Relaxed surfaces of Hf2C2ZrN (P4/nmm)

Miller indices refer to the conventional cell with roughly a = 3.2 Å, c = 13.8 Å. A slab's termination, or an adsorbate's site, needn't be the most stable one. Unless it was free, the lattice is the bulk crystal's, which may come from another functional.

A (001) slab (4 C, 4 Hf, 2 N and 2 Zr atoms), relaxed in r2SCAN:
12
Lattice="3.2677 0 0 0 3.2677 0 0 0 26.5999" pbc="T T F"
N 2.451 2.451 7.531
Zr 0.817 0.817 7.629
C 0.817 0.817 9.765
Hf 2.451 2.451 9.892
C 2.451 2.451 12.131
Hf 0.817 0.817 12.167
Hf 2.451 2.451 14.433
C 0.817 0.817 14.469
Hf 0.817 0.817 16.708
C 2.451 2.451 16.835
Zr 2.451 2.451 18.971
N 0.817 0.817 19.069

A (001) slab with CO added as an adsorbate (17 C, 16 Hf, 8 N, 1 O and 8 Zr atoms), relaxed in r2SCAN with the first 24 atoms held:
50
Lattice="6.5354 0 0 0 6.5354 0 0 0 26.5999" pbc="T T F"
N 2.451 2.451 6.281
N 5.718 2.451 6.281
N 2.451 5.718 6.281
N 5.718 5.718 6.281
Zr 0.817 0.817 6.379
Zr 4.085 0.817 6.379
Zr 0.817 4.085 6.379
Zr 4.085 4.085 6.379
C 0.817 0.817 8.515
C 4.085 0.817 8.515
C 0.817 4.085 8.515
C 4.085 4.085 8.515
Hf 2.451 2.451 8.642
Hf 5.718 2.451 8.642
Hf 2.451 5.718 8.642
Hf 5.718 5.718 8.642
Hf 0.817 0.817 10.917
Hf 4.085 0.817 10.917
C 2.451 2.451 10.881
C 5.718 2.451 10.881
Hf 0.817 4.085 10.917
Hf 4.085 4.085 10.917
C 2.451 5.718 10.881
C 5.718 5.718 10.881
C 0.82 0.82 13.214
C 4.082 0.82 13.215
Hf 2.451 2.451 13.191
Hf 5.719 2.451 13.181
C 0.82 4.081 13.214
C 4.082 4.081 13.214
Hf 2.451 5.718 13.181
Hf 5.719 5.718 13.194
Hf 0.806 0.806 15.471
Hf 4.096 0.805 15.471
Hf 0.806 4.095 15.47
Hf 4.096 4.095 15.471
C 5.719 5.718 15.549
C 2.451 2.45 15.573
C 5.719 2.451 15.59
C 2.451 5.718 15.59
Zr 2.451 2.45 17.703
Zr 5.719 2.451 17.729
Zr 2.451 5.718 17.729
N 0.832 0.832 17.8
N 4.07 0.832 17.801
N 0.833 4.068 17.799
N 4.069 4.069 17.8
Zr 5.718 5.719 17.792
C 5.74 5.682 20.209
O 5.757 5.651 21.351

A (001) slab with CO added as an adsorbate (17 C, 16 Hf, 8 N, 1 O and 8 Zr atoms), relaxed in r2SCAN with the first 24 atoms held:
50
Lattice="6.5354 0 0 0 6.5354 0 0 0 26.5999" pbc="T T F"
N 2.451 2.451 6.281
N 5.718 2.451 6.281
N 2.451 5.718 6.281
N 5.718 5.718 6.281
Zr 0.817 0.817 6.379
Zr 4.085 0.817 6.379
Zr 0.817 4.085 6.379
Zr 4.085 4.085 6.379
C 0.817 0.817 8.515
C 4.085 0.817 8.515
C 0.817 4.085 8.515
C 4.085 4.085 8.515
Hf 2.451 2.451 8.642
Hf 5.718 2.451 8.642
Hf 2.451 5.718 8.642
Hf 5.718 5.718 8.642
Hf 0.817 0.817 10.917
Hf 4.085 0.817 10.917
C 2.451 2.451 10.881
C 5.718 2.451 10.881
Hf 0.817 4.085 10.917
Hf 4.085 4.085 10.917
C 2.451 5.718 10.881
C 5.718 5.718 10.881
C 0.821 0.817 13.201
C 4.083 0.818 13.228
Hf 2.448 2.448 13.189
Hf 5.719 2.451 13.187
C 0.814 4.085 13.22
C 4.087 4.084 13.227
Hf 2.45 5.721 13.186
Hf 5.718 5.718 13.189
Hf 0.819 0.815 15.459
Hf 4.075 0.823 15.496
Hf 0.83 4.086 15.488
Hf 4.077 4.076 15.462
C 2.453 2.457 15.609
C 5.713 2.456 15.602
C 2.458 5.717 15.601
C 5.711 5.71 15.578
N 0.716 0.786 17.579
Zr 5.718 5.691 17.732
N 4.153 0.82 17.81
Zr 2.428 2.452 17.832
Zr 5.726 2.476 17.803
N 0.814 4.124 17.753
Zr 2.46 5.719 17.843
N 4.075 4.086 17.867
C 1.164 0.711 18.92
O 0.744 1.83 19.535
